Relaxed point defects in Ba3Sc2O5Cu2Se2 (I4/mmm)

Each is one defect in a periodic cell, named by the atoms that it adds and removes. Nearby atoms may have rearranged, and its site needn't be the most stable one. Unless it was free, the lattice is the bulk crystal's, which may come from another functional.

Se in place of one Cu atom (Ba27Cu17O45Sc18Se19, charge +1), relaxed in r2SCAN:
126
Lattice="12.5265 0 0 0 12.5265 0 6.2632 6.2632 13.9269" pbc="T T T"
O 0.019 0.023 0.015
O 0.02 4.15 0.014
Ba 2.095 6.264 0.002
O 0.026 8.347 0.013
Ba 2.095 10.434 0.001
Sc 8.341 4.19 1.944
Sc 8.35 8.348 1.95
Sc 8.342 12.509 1.943
Sc 4.189 4.176 1.972
Sc 12.54 4.176 1.981
Sc 4.199 8.348 1.953
Sc 12.538 8.348 1.987
Sc 4.189 12.524 1.971
Sc 12.54 12.524 1.982
O 8.334 2.087 2.18
O 10.439 4.183 2.232
O 4.194 6.264 2.239
O 8.354 6.265 2.242
O 2.109 8.347 2.243
O 6.273 8.347 2.245
O 10.443 8.347 2.236
O 4.194 10.434 2.234
O 8.355 10.432 2.239
O 6.27 12.521 2.25
O 10.439 12.516 2.231
O 4.179 2.087 2.253
O 12.543 2.088 2.314
O 2.099 4.173 2.28
O 6.27 4.179 2.253
O 12.543 6.258 2.273
O 12.543 10.44 2.269
O 2.1 12.527 2.279
Ba 10.393 2.087 3.844
Ba 6.279 2.087 3.944
Ba 2.147 6.285 3.947
Ba 10.428 6.267 3.942
Ba 2.148 10.416 3.94
Ba 10.428 10.432 3.937
Ba 2.112 2.088 3.987
Ba 6.281 6.272 3.97
Ba 6.28 10.426 3.962
Se 4.245 4.176 5.545
Se 12.542 8.36 5.486
Se 4.248 12.527 5.535
Se 8.392 4.162 5.587
Se 8.38 8.344 5.565
Se 4.193 8.352 5.582
Se 8.394 12.535 5.583
Se 12.648 4.402 5.687
Se 12.655 12.317 5.668
Se 11.838 14.621 6.636
Cu 8.298 10.417 6.948
Cu 6.287 4.137 6.991
Cu 14.804 4.146 7.018
Cu 10.45 4.225 7.001
Cu 4.153 6.257 6.972
Cu 8.324 6.275 6.981
Cu 12.533 6.503 7.036
Cu 6.29 8.378 6.969
Cu 10.481 8.37 6.956
Cu 14.612 8.369 6.979
Cu 12.534 10.238 7.031
Cu 4.145 10.455 6.953
Cu 10.469 12.467 6.976
Cu 14.806 12.547 7.014
Cu 6.292 12.555 6.99
Cu 4.196 14.605 6.977
Cu 8.091 14.609 6.952
Se 6.252 6.27 8.356
Se 10.426 6.277 8.38
Se 14.62 6.281 8.389
Se 6.246 10.445 8.363
Se 10.423 10.434 8.376
Se 14.62 10.427 8.393
Se 6.211 14.614 8.449
Se 14.735 14.613 8.42
Se 10.112 14.613 8.482
Ba 12.538 12.55 9.92
Ba 12.539 16.678 9.917
Ba 8.34 8.351 9.963
Ba 12.533 8.353 9.99
Ba 16.711 8.351 9.954
Ba 8.294 12.473 10.002
Ba 16.717 12.517 9.973
Ba 16.718 16.712 9.97
Ba 8.293 16.756 10.002
O 12.527 6.243 11.645
O 12.526 10.46 11.647
O 10.434 12.525 11.641
O 14.61 12.527 11.647
O 12.522 14.614 11.63
O 10.435 16.701 11.642
O 14.612 16.699 11.647
O 8.351 6.28 11.686
O 16.705 6.274 11.696
O 6.263 8.35 11.675
O 10.446 8.352 11.666
O 14.609 8.352 11.686
O 8.352 10.422 11.686
O 16.705 10.428 11.697
O 6.263 12.515 11.717
O 8.347 14.613 11.66
O 16.716 14.613 11.715
O 6.263 16.71 11.719
Sc 10.447 6.26 11.935
Sc 14.612 6.255 11.924
Sc 10.447 10.442 11.936
Sc 14.612 10.447 11.925
Sc 10.433 14.613 11.921
Sc 14.624 14.613 11.914
Sc 6.262 6.277 11.967
Sc 6.262 10.423 11.967
Sc 6.267 14.612 11.962
O 10.448 6.26 13.917
Ba 8.373 8.35 13.92
Ba 12.536 8.35 13.918
Ba 16.681 8.35 13.881
O 10.448 10.441 13.918
O 14.597 10.463 13.903
Ba 12.53 12.529 13.895
Ba 16.708 12.529 13.911
O 10.45 14.61 13.902
O 14.6 14.611 13.901
Ba 12.53 16.696 13.892
Ba 16.707 16.695 13.91
O 14.599 18.764 13.901

Se in place of one Sc atom (Ba27Cu18O45Sc17Se19, charge +1), loosely relaxed in r2SCAN:
126
Lattice="12.5265 0 0 0 12.5265 0 6.2632 6.2632 13.9269" pbc="T T T"
Ba 2.106 2.107 0.016
Ba 10.415 2.112 0.011
O 4.162 4.162 0.007
O 8.362 4.163 0.008
Ba 6.262 6.262 0
O 4.162 8.363 0.007
O 8.364 8.364 0.008
Ba 2.113 10.414 0.006
Ba 10.409 10.411 0.001
O 12.521 12.523 0.249
Sc 4.172 4.172 1.992
Sc 8.352 4.173 1.993
Sc 12.525 4.202 1.959
Sc 12.524 8.314 1.961
Sc 4.172 8.352 1.992
Sc 8.351 8.352 1.994
O 12.521 10.506 2.048
Sc 4.202 12.525 1.959
Sc 8.314 12.524 1.962
Se 12.515 12.509 2.013
O 12.521 2.041 2.054
O 2.034 12.517 2.05
O 10.5 12.517 2.051
O 12.527 6.264 2.249
O 6.261 12.526 2.249
O 4.15 2.07 2.272
O 8.378 2.068 2.271
O 2.071 4.152 2.273
O 6.262 4.162 2.253
O 10.453 4.154 2.27
O 4.163 6.264 2.252
O 8.362 6.263 2.254
O 2.068 8.378 2.272
O 6.262 8.361 2.253
O 10.455 8.376 2.272
O 4.153 10.454 2.271
O 8.374 10.455 2.271
Ba 2.065 2.068 3.964
Ba 6.259 2.089 3.988
Ba 10.459 2.071 3.963
Ba 2.089 6.26 3.989
Ba 6.259 6.261 3.981
Ba 10.44 6.262 3.985
Ba 6.261 10.438 3.984
Ba 2.073 10.458 3.967
Ba 10.449 10.452 3.968
Se 8.358 8.357 5.548
Se 12.527 8.361 5.534
Se 8.36 12.527 5.534
Se 4.17 4.17 5.56
Se 8.354 4.173 5.551
Se 12.521 4.166 5.557
Se 4.173 8.353 5.55
Se 4.165 12.521 5.557
Se 12.516 12.513 5.635
Cu 6.279 4.182 6.965
Cu 10.412 4.177 6.963
Cu 14.611 4.18 6.964
Cu 4.181 6.278 6.965
Cu 8.368 6.277 6.973
Cu 12.509 6.281 6.962
Cu 6.279 8.371 6.971
Cu 10.438 8.359 6.959
Cu 14.611 8.381 6.963
Cu 4.177 10.411 6.963
Cu 8.358 10.437 6.959
Cu 12.509 10.397 6.985
Cu 6.281 12.51 6.961
Cu 10.398 12.509 6.983
Cu 14.614 12.514 6.976
Cu 4.18 14.61 6.964
Cu 8.382 14.611 6.962
Cu 12.513 14.612 6.975
Se 6.267 6.268 8.36
Se 10.433 6.266 8.364
Se 14.614 6.272 8.351
Se 6.265 10.434 8.364
Se 10.426 10.427 8.38
Se 14.619 10.435 8.375
Se 6.272 14.615 8.35
Se 10.435 14.619 8.374
Se 14.62 14.621 8.362
Ba 12.526 8.355 9.948
Ba 8.356 12.526 9.949
Ba 12.524 12.525 9.949
Ba 16.697 12.529 9.941
Ba 12.529 16.698 9.94
Ba 8.341 8.342 9.977
Ba 16.708 8.343 9.972
Ba 8.343 16.709 9.971
Ba 16.706 16.708 9.964
O 12.526 6.263 11.648
O 6.262 12.528 11.647
O 10.433 8.347 11.67
O 14.618 8.347 11.671
O 8.346 10.435 11.671
O 12.526 10.437 11.686
O 16.704 10.436 11.667
O 10.436 12.526 11.687
O 14.614 12.526 11.685
O 8.346 14.62 11.67
O 12.526 14.616 11.685
O 16.704 14.619 11.666
O 10.435 16.705 11.667
O 14.617 16.704 11.667
O 8.32 6.26 11.763
O 16.727 6.261 11.759
O 6.259 8.322 11.763
O 6.259 16.728 11.758
Sc 10.446 6.263 11.944
Sc 14.604 6.262 11.946
Sc 6.262 10.448 11.944
Sc 10.437 10.437 11.942
Sc 14.615 10.438 11.943
Sc 6.262 14.606 11.946
Sc 10.438 14.615 11.942
Sc 14.614 14.614 11.943
Sc 6.258 6.261 12.055
O 10.502 6.262 13.919
O 14.553 6.26 13.921
Ba 12.525 8.362 13.9
O 6.262 10.503 13.919
Ba 8.362 12.525 13.899
Ba 16.689 12.524 13.897
O 6.262 14.554 13.921
Ba 12.524 16.689 13.897

Se in place of one Sc atom (Ba27Cu18O45Sc17Se19, charge -1), loosely relaxed in r2SCAN:
126
Lattice="12.5265 0 0 0 12.5265 0 6.2632 6.2632 13.9269" pbc="T T T"
Ba 1.954 1.955 0.014
Ba 10.568 1.955 0.012
O 4.175 4.174 0.023
O 8.347 4.174 0.02
Ba 6.261 6.26 0.014
O 4.172 8.349 0.02
O 8.349 8.349 0.018
Ba 1.96 10.563 0.001
Ba 10.56 10.561 0.001
Sc 4.154 4.154 1.998
Sc 8.369 4.153 1.995
Sc 12.525 4.189 1.977
Sc 12.525 8.329 1.979
Sc 4.155 8.367 1.995
Sc 8.369 8.369 1.993
Sc 4.19 12.522 1.978
Sc 8.33 12.522 1.977
O 12.528 2.125 2.23
O 12.526 6.265 2.235
O 12.527 10.417 2.225
O 2.114 12.516 2.23
O 6.259 12.524 2.235
O 10.406 12.515 2.225
O 4.16 2.072 2.298
O 8.361 2.072 2.295
O 2.075 4.165 2.298
O 6.262 4.162 2.273
O 10.448 4.165 2.294
O 4.165 6.262 2.271
O 8.361 6.262 2.268
O 2.073 8.361 2.299
O 6.262 8.358 2.267
O 10.451 8.363 2.297
O 4.164 10.447 2.297
O 8.358 10.447 2.297
Se 12.527 12.5 2.303
Ba 2.032 2.035 4
Ba 10.495 2.033 3.99
Ba 6.259 2.09 3.985
Ba 2.092 6.258 3.985
Ba 6.263 6.263 3.968
Ba 10.434 6.262 3.98
Ba 6.263 10.433 3.98
Ba 2.043 10.486 4.002
Ba 10.486 10.489 4
Se 4.167 4.167 5.576
Se 8.357 4.17 5.56
Se 12.52 4.188 5.567
Se 12.534 8.348 5.551
Se 4.171 8.356 5.561
Se 8.369 8.367 5.563
Se 4.188 12.519 5.567
Se 8.348 12.533 5.552
Se 12.533 12.532 5.912
Cu 6.279 4.183 6.964
Cu 10.42 4.166 6.964
Cu 14.603 4.173 6.975
Cu 4.181 6.278 6.965
Cu 8.377 6.281 6.964
Cu 12.51 6.281 6.968
Cu 6.282 8.379 6.964
Cu 10.465 8.374 6.966
Cu 14.606 8.386 6.969
Cu 12.539 10.331 7.048
Cu 4.168 10.418 6.964
Cu 8.373 10.46 6.965
Cu 6.281 12.51 6.968
Cu 10.332 12.542 7.047
Cu 4.172 14.602 6.975
Cu 8.387 14.607 6.968
Cu 14.731 12.528 7.05
Cu 12.524 14.729 7.051
Se 6.272 6.271 8.347
Se 14.603 6.273 8.343
Se 6.272 14.603 8.343
Se 10.449 6.267 8.354
Se 6.266 10.45 8.355
Se 10.425 10.426 8.414
Se 14.638 10.424 8.422
Se 10.423 14.638 8.425
Se 14.635 14.636 8.416
Ba 8.374 8.373 9.931
Ba 16.678 8.371 9.929
Ba 8.37 16.679 9.928
Ba 16.679 16.678 9.921
Ba 12.526 8.352 9.97
Ba 8.351 12.526 9.97
Ba 12.525 12.525 9.957
Ba 16.7 12.527 9.967
Ba 12.527 16.701 9.967
O 8.395 6.261 11.547
O 16.653 6.259 11.541
O 6.261 8.395 11.544
O 6.26 16.653 11.544
Sc 6.259 6.26 11.693
O 12.525 6.261 11.665
O 14.598 8.35 11.676
O 10.45 8.35 11.676
O 12.523 10.437 11.692
O 8.351 10.451 11.676
O 16.697 10.451 11.674
O 6.261 12.526 11.664
O 10.436 12.523 11.693
O 14.611 12.523 11.689
O 8.35 14.601 11.676
O 12.523 14.612 11.69
O 16.697 14.6 11.673
O 10.449 16.697 11.675
O 14.599 16.697 11.673
Sc 10.434 6.26 11.932
Sc 14.616 6.26 11.931
Sc 6.26 10.433 11.931
Sc 6.26 14.616 11.932
Sc 10.426 10.425 11.97
Sc 14.621 10.426 11.966
Sc 10.426 14.62 11.966
Sc 14.62 14.62 11.964
O 6.255 6.263 13.547
Ba 12.525 8.357 13.91
O 6.261 10.421 13.919
Ba 8.358 12.523 13.909
Ba 16.691 12.521 13.907
O 6.261 14.634 13.922
Ba 12.523 16.69 13.906
O 10.417 18.785 13.921
O 14.63 18.785 13.92

Ba in place of one O atom (Ba28Cu18O44Sc18Se18, charge +2), loosely relaxed in r2SCAN:
126
Lattice="12.5265 0 0 0 12.5265 0 6.2632 6.2632 13.9269" pbc="T T T"
Ba 6.263 6.283 0.008
O 12.527 8.35 0.02
Ba 6.263 10.425 0.004
O 12.526 4.406 0.124
O 12.525 12.309 0.122
Ba 12.515 2.094 1.263
Sc 4.172 4.181 1.941
Sc 8.359 4.181 1.939
Sc 4.172 12.526 1.938
Sc 8.36 12.526 1.937
Sc 4.167 8.354 1.954
Sc 8.362 8.354 1.95
Sc 12.529 8.354 2.007
O 4.19 2.09 2.154
O 8.341 2.09 2.156
O 6.265 4.182 2.217
Sc 12.53 4.587 2.214
O 4.152 6.248 2.234
O 8.379 6.249 2.231
O 2.11 8.354 2.247
O 6.265 8.353 2.236
O 10.419 8.354 2.244
O 4.153 10.46 2.234
O 8.378 10.46 2.231
Sc 12.529 12.123 2.214
O 6.265 12.525 2.214
O 2.01 4.082 2.263
O 10.519 4.084 2.261
O 2.012 12.622 2.26
O 10.518 12.619 2.259
O 12.529 6.44 2.607
O 12.53 10.268 2.6
Ba 6.259 2.089 3.939
Ba 6.263 6.265 3.957
Ba 6.265 10.444 3.955
Ba 2.197 2.089 4.144
Ba 10.354 2.086 4.13
Ba 2.182 6.335 4.104
Ba 10.348 6.337 4.099
Ba 2.183 10.37 4.102
Ba 10.348 10.368 4.096
Se 12.52 4.2 5.532
Se 12.526 12.504 5.527
Se 4.199 4.194 5.584
Se 8.328 4.196 5.573
Se 4.216 8.356 5.616
Se 8.316 8.353 5.619
Se 4.201 12.511 5.593
Se 8.333 12.518 5.579
Se 12.527 8.352 5.695
Cu 12.513 14.616 6.924
Cu 6.276 4.172 6.97
Cu 10.42 4.195 6.963
Cu 14.601 4.196 6.967
Cu 12.515 6.202 6.97
Cu 4.195 6.266 6.998
Cu 8.333 6.259 7.007
Cu 10.396 8.335 7.011
Cu 14.66 8.342 7.019
Cu 6.268 8.352 7.003
Cu 4.209 10.437 7.008
Cu 8.333 10.457 7.007
Cu 12.51 10.499 6.973
Cu 6.281 12.512 6.971
Cu 10.446 12.471 6.964
Cu 14.597 12.473 6.978
Cu 4.26 14.617 6.969
Cu 8.29 14.616 6.964
Se 10.415 14.605 8.302
Se 14.634 14.606 8.294
Se 10.416 6.244 8.407
Se 14.63 6.246 8.401
Se 6.26 6.252 8.388
Se 6.268 10.441 8.398
Se 10.414 10.438 8.408
Se 14.633 10.434 8.403
Se 6.27 14.612 8.389
Ba 12.526 8.349 9.864
Ba 8.319 8.351 9.922
Ba 16.731 8.351 9.918
Ba 8.323 12.527 9.941
Ba 16.728 12.528 9.937
Ba 12.526 12.573 9.862
Ba 8.322 16.698 9.939
Ba 12.525 16.651 9.858
Ba 16.726 16.697 9.936
O 12.524 6.216 11.555
O 10.495 8.351 11.628
O 14.547 8.351 11.628
O 12.524 10.487 11.558
O 10.431 12.549 11.623
O 14.617 12.549 11.622
O 12.524 14.616 11.626
O 10.431 16.682 11.622
O 14.617 16.682 11.62
O 8.363 6.277 11.714
O 16.685 6.276 11.712
O 6.256 8.35 11.715
O 8.362 10.427 11.715
O 16.686 10.428 11.716
O 6.261 12.52 11.688
O 8.349 14.615 11.694
O 16.702 14.615 11.694
O 6.26 16.709 11.691
Sc 10.494 6.191 11.837
Sc 14.554 6.191 11.836
Sc 10.494 10.512 11.839
Sc 14.554 10.513 11.837
Sc 10.456 14.615 11.909
Sc 14.595 14.615 11.906
Sc 6.26 6.258 12.043
Sc 6.261 10.444 12.044
Sc 6.263 14.613 11.957
Ba 8.845 8.351 13.548
Ba 16.201 8.351 13.533
Ba 8.402 12.554 13.835
Ba 16.649 12.555 13.832
Ba 8.403 16.679 13.833
Ba 16.65 16.677 13.831
O 10.494 6.233 13.86
Ba 12.531 8.354 13.917
O 10.494 10.473 13.862
O 14.559 10.475 13.861
O 10.459 14.617 13.898
O 14.592 14.618 13.895
O 14.56 18.756 13.859

Ba in place of one O atom (Ba28Cu18O44Sc18Se18, charge +4), loosely relaxed in r2SCAN:
126
Lattice="12.5265 0 0 0 12.5265 0 6.2632 6.2632 13.9269" pbc="T T T"
O 0 8.35 -0.001
O 12.527 4.537 0.157
O 12.525 12.167 0.157
Ba 12.53 2.089 1.204
Sc 4.174 4.174 1.936
Sc 8.352 4.174 1.932
Sc 4.167 8.351 1.946
Sc 8.36 8.351 1.94
Sc 4.176 12.531 1.934
Sc 8.354 12.53 1.93
Sc 12.527 8.352 1.982
O 4.185 2.089 2.195
O 8.342 2.089 2.19
O 6.264 4.175 2.19
Sc 12.527 4.704 2.166
O 4.137 6.229 2.229
O 8.389 6.229 2.226
O 6.264 8.35 2.241
O 2.116 8.35 2.219
O 10.411 8.351 2.217
O 4.136 10.475 2.224
O 8.389 10.474 2.222
Sc 12.526 12.001 2.167
O 6.265 12.529 2.189
O 1.917 3.997 2.299
O 10.61 3.997 2.29
O 1.917 12.705 2.296
O 10.608 12.703 2.291
O 12.527 6.49 2.683
O 12.528 10.214 2.681
Ba 6.259 2.087 3.946
Ba 6.26 10.439 3.949
Ba 6.26 6.264 3.955
Ba 2.202 6.34 4.119
Ba 10.325 6.34 4.11
Ba 2.203 10.362 4.112
Ba 10.325 10.361 4.108
Ba 2.246 2.084 4.173
Ba 10.296 2.087 4.156
Se 12.524 4.149 5.46
Se 12.52 12.546 5.465
Se 4.217 4.19 5.593
Se 8.309 4.188 5.586
Se 4.23 8.349 5.616
Se 8.296 8.352 5.619
Se 4.219 12.504 5.601
Se 8.313 12.506 5.592
Se 12.534 8.346 5.7
Cu 10.458 4.208 6.932
Cu 14.576 4.202 6.94
Cu 10.465 12.49 6.939
Cu 14.57 12.482 6.94
Cu 12.515 14.611 6.939
Cu 6.275 4.174 6.983
Cu 12.509 6.19 6.955
Cu 4.227 6.267 6.999
Cu 8.309 6.262 7.004
Cu 6.27 8.365 7.02
Cu 10.384 8.352 7.005
Cu 14.675 8.375 7.023
Cu 4.226 10.417 7.007
Cu 8.307 10.436 7.01
Cu 12.513 10.5 6.95
Cu 6.279 12.513 6.989
Cu 4.275 14.61 6.969
Cu 8.28 14.608 6.975
Se 10.413 14.618 8.286
Se 14.643 14.611 8.274
Se 10.418 6.238 8.362
Se 14.628 6.238 8.354
Se 6.263 6.28 8.417
Se 6.265 10.42 8.429
Se 10.423 10.458 8.365
Se 14.626 10.467 8.37
Se 6.268 14.615 8.403
Ba 12.528 8.352 9.843
Ba 12.526 12.575 9.848
Ba 12.529 16.658 9.846
Ba 8.354 8.349 9.891
Ba 16.691 8.349 9.89
Ba 8.323 12.531 9.924
Ba 16.728 12.531 9.916
Ba 8.32 16.7 9.924
Ba 16.729 16.7 9.916
O 12.525 6.217 11.556
O 10.502 8.354 11.599
O 14.546 8.353 11.601
O 12.525 10.491 11.558
O 10.422 12.544 11.62
O 14.629 12.544 11.617
O 12.525 14.617 11.589
O 10.421 16.688 11.621
O 14.63 16.688 11.617
O 8.341 6.313 11.685
O 16.709 6.312 11.683
O 8.342 10.392 11.686
O 16.709 10.393 11.685
O 6.261 12.522 11.682
O 8.358 14.615 11.7
O 16.692 14.614 11.696
O 6.261 16.706 11.684
Sc 10.501 6.19 11.83
Sc 14.551 6.189 11.828
Sc 10.5 10.518 11.832
Sc 14.551 10.517 11.829
Sc 6.262 14.613 11.94
Sc 10.471 14.616 11.889
Sc 14.58 14.615 11.885
Sc 6.262 6.221 12.1
Sc 6.262 10.482 12.1
O 6.263 8.351 12.48
Ba 8.866 8.352 13.533
Ba 16.185 8.352 13.531
Ba 8.438 12.599 13.796
Ba 16.614 12.599 13.795
Ba 8.438 16.63 13.796
Ba 16.615 16.628 13.795
O 10.487 6.238 13.857
O 14.566 6.237 13.854
Ba 12.526 8.352 13.898
O 10.486 10.468 13.859
O 14.566 10.469 13.856
Ba 12.525 12.542 13.924
O 10.484 14.614 13.885
O 14.567 14.613 13.881
Ba 12.526 16.689 13.923

Ba in place of one O atom (Ba28Cu18O44Sc18Se18, charge -2), loosely relaxed in r2SCAN:
126
Lattice="12.5265 0 0 0 12.5265 0 6.2632 6.2632 13.9269" pbc="T T T"
Ba 6.197 2.093 0.03
Ba 9.896 3.109 0.018
O 4.27 4.18 0.008
Ba 2.091 6.202 0.021
Ba 6.116 6.337 0.044
O 0.043 8.335 0.002
O 8.311 8.289 -0.001
Sc 4.123 4.138 2.048
Sc 12.496 4.153 1.974
Sc 4.166 8.344 1.97
Sc 8.293 8.322 2.009
Sc 12.565 8.311 2.011
Sc 4.21 12.465 1.971
Sc 8.409 12.518 1.98
O 4.171 2.008 2.09
O 2.025 4.15 2.082
Sc 8.166 4.306 2.068
O 12.546 2.003 2.158
O 8.305 2.132 2.181
O 4.136 6.266 2.196
O 10.427 8.311 2.162
O 6.303 12.486 2.213
O 10.394 4.257 2.326
O 12.523 6.251 2.289
O 2.102 8.331 2.268
O 6.237 8.33 2.272
O 4.216 10.394 2.307
O 8.339 10.391 2.259
O 2.166 12.402 2.342
O 6.191 4.17 2.371
O 8.292 6.305 2.427
Sc 12.656 12.33 2.351
O 10.454 12.396 2.438
O 12.557 10.316 2.466
Ba 2.048 2.005 3.926
Ba 10.417 2.106 3.885
Ba 6.262 2.027 3.975
Ba 10.424 6.249 4.025
Ba 2.064 6.253 3.98
Ba 10.395 10.338 4.031
Ba 6.263 10.409 4
Ba 6.169 6.26 4.096
Ba 2.196 10.343 4.078
Se 4.024 4.026 4.913
Se 8.377 12.505 5.515
Se 12.529 12.467 5.523
Se 12.557 4.142 5.55
Se 8.318 4.165 5.622
Se 8.32 8.328 5.647
Se 12.522 8.313 5.58
Se 4.212 12.525 5.642
Se 4.169 8.286 5.706
Cu 10.473 4.151 6.889
Cu 14.997 4.267 6.917
Cu 14.592 12.516 6.941
Cu 10.454 12.562 6.906
Cu 8.396 14.563 6.928
Cu 12.552 14.563 6.898
Cu 6.075 4.297 7.013
Cu 8.139 6.222 7.021
Cu 12.553 6.22 6.982
Cu 10.45 8.333 7.004
Cu 14.573 8.39 7.034
Cu 4.226 10.424 7.003
Cu 12.6 10.392 6.972
Cu 8.321 10.468 6.995
Cu 6.364 12.419 6.985
Cu 4.282 15.072 6.953
Cu 4.34 5.95 7.141
Cu 6.223 8.233 7.067
Se 10.454 6.249 8.339
Se 10.462 10.458 8.312
Se 6.339 14.544 8.334
Se 10.479 14.605 8.323
Se 14.65 14.644 8.252
Se 14.614 6.307 8.38
Se 6.287 10.4 8.436
Se 14.625 10.464 8.409
Se 6.408 6.419 8.751
Ba 8.449 16.628 9.844
Ba 12.493 12.573 9.87
Ba 16.732 12.565 9.893
Ba 12.581 16.709 9.903
Ba 16.727 16.652 9.901
Ba 12.531 8.336 9.957
Ba 8.475 8.425 9.98
Ba 16.68 8.385 10.044
Ba 8.384 12.503 9.96
Sc 6.454 6.16 11.505
O 16.727 6.18 11.504
O 12.465 10.481 11.498
O 14.588 12.589 11.499
O 8.476 6.219 11.605
O 16.679 10.542 11.613
O 6.298 12.524 11.642
O 8.392 14.598 11.648
O 12.525 14.618 11.639
O 6.346 16.627 11.575
O 10.491 16.682 11.605
O 12.581 6.247 11.691
O 10.447 12.537 11.694
O 14.621 16.673 11.674
O 6.342 8.312 11.79
O 10.49 8.34 11.751
O 14.567 8.419 11.76
O 8.359 10.449 11.754
O 16.718 14.582 11.773
Sc 10.502 6.224 11.93
Sc 14.676 6.271 11.935
Sc 6.248 10.421 11.944
Sc 14.457 10.586 11.851
Sc 6.33 14.586 11.915
Sc 10.454 14.624 11.934
Sc 14.574 14.606 11.916
Sc 10.448 10.454 11.972
Ba 17.462 6.93 13.906
Ba 8.381 8.31 13.922
O 18.656 10.57 13.923
O 14.184 10.783 13.918
Ba 16.754 12.69 13.907
O 10.448 14.657 13.915
Ba 16.634 16.392 13.905
Ba 8.377 16.689 13.881
Ba 12.571 16.721 13.921
O 14.766 18.645 13.921
O 10.459 18.671 13.912

Ba in place of one O atom (Ba28Cu18O44Sc18Se18, charge -4), loosely relaxed in r2SCAN:
126
Lattice="12.5265 0 0 0 12.5265 0 6.2632 6.2632 13.9269" pbc="T T T"
O 4.293 8.346 0.03
O 12.375 8.349 0.029
O 0.117 4.256 0.122
O 0.1 12.462 0.133
Ba 11.409 2.135 1.454
Sc 8.518 4.19 1.829
Sc 8.522 12.518 1.828
Sc 8.446 8.351 1.939
Sc 4.354 4.182 1.957
Sc 4.311 8.345 1.983
Sc 12.587 8.358 1.973
Sc 4.357 12.513 1.955
O 8.672 2.092 2.085
O 2.287 4.171 2.092
Sc 12.789 4.567 2.119
Sc 12.777 12.172 2.139
O 2.288 12.52 2.093
O 4.385 2.083 2.191
O 10.569 4.437 2.227
O 8.429 6.279 2.178
O 2.239 8.352 2.215
O 8.448 10.431 2.187
O 6.453 4.131 2.252
O 4.348 6.253 2.263
O 6.388 8.355 2.286
O 10.513 8.352 2.314
O 4.356 10.443 2.256
O 10.571 12.326 2.287
O 6.459 12.567 2.251
O 12.736 6.449 2.432
O 12.72 10.275 2.416
Ba 6.494 2.087 3.94
Ba 2.425 2.078 4.045
Ba 6.43 6.234 3.956
Ba 6.434 10.467 3.957
Ba 2.31 6.338 4.098
Ba 10.539 6.292 4.071
Ba 2.328 10.331 4.076
Ba 10.53 10.401 4.082
Ba 10.492 2.02 4.472
Se 12.773 4.07 4.636
Se 12.827 12.543 4.715
Se 4.394 4.182 5.531
Se 4.393 12.508 5.522
Se 4.357 8.346 5.631
Se 8.43 8.349 5.591
Se 8.465 4.203 5.717
Se 12.545 8.365 5.842
Se 8.449 12.489 5.764
Cu 12.713 10.906 6.831
Cu 12.871 3.435 6.865
Cu 12.677 5.899 6.852
Cu 12.889 13.37 6.893
Cu 4.28 14.607 6.946
Cu 6.363 4.133 6.992
Cu 10.64 4.494 7.042
Cu 4.178 6.185 6.971
Cu 6.446 8.345 7.003
Cu 14.743 8.332 7.01
Cu 4.178 10.508 6.958
Cu 6.333 12.551 7.004
Cu 8.425 6.313 7.058
Cu 10.366 8.331 7.137
Cu 8.379 10.372 7.081
Cu 10.653 12.263 7.092
Cu 8.436 14.642 7.172
Cu 11.001 14.647 7.312
Se 14.627 14.634 8.089
Se 14.649 10.456 8.323
Se 14.658 6.239 8.359
Se 6.258 6.265 8.367
Se 6.236 10.422 8.379
Se 6.284 14.613 8.443
Se 10.239 6.336 8.701
Se 10.24 10.36 8.671
Se 9.999 14.602 9.283
Ba 12.482 8.35 9.713
Ba 16.7 8.347 9.734
Ba 16.667 12.549 9.853
Ba 12.446 12.58 9.864
Ba 12.445 16.645 9.851
Ba 16.678 16.675 9.856
Ba 8.214 8.347 10.077
Ba 8.175 12.397 10.079
Ba 8.181 16.82 10.089
O 14.438 8.354 11.295
O 12.472 6.242 11.522
O 16.664 6.228 11.545
O 12.471 10.457 11.523
O 16.655 10.462 11.55
O 14.585 12.564 11.56
O 16.668 14.613 11.583
O 14.586 16.659 11.552
Sc 14.513 6.174 11.685
Sc 14.512 10.52 11.698
O 12.516 14.612 11.723
O 8.291 6.309 11.838
O 6.126 8.347 11.845
O 10.412 8.349 11.8
O 8.291 10.387 11.83
O 6.168 12.51 11.771
O 10.368 12.502 11.836
O 6.174 16.714 11.78
O 10.369 16.72 11.834
Sc 10.446 6.259 11.894
Sc 10.443 10.437 11.896
Sc 10.403 14.612 11.937
Sc 14.606 14.615 11.884
Sc 6.212 14.609 11.998
O 8.268 14.61 11.973
Sc 6.194 6.275 12.095
Sc 6.189 10.422 12.089
Ba 16.03 8.327 13.071
Ba 12.491 8.349 13.823
O 14.531 10.521 13.753
Ba 12.566 12.539 13.848
Ba 12.567 16.686 13.845
O 14.535 18.691 13.752
O 10.629 6.272 13.902
Ba 8.555 8.345 13.901
O 10.63 10.424 13.903
Ba 8.482 12.549 13.903
Ba 16.68 12.494 13.873
O 14.702 14.618 13.875
Ba 8.476 16.682 13.907
Ba 16.685 16.728 13.877
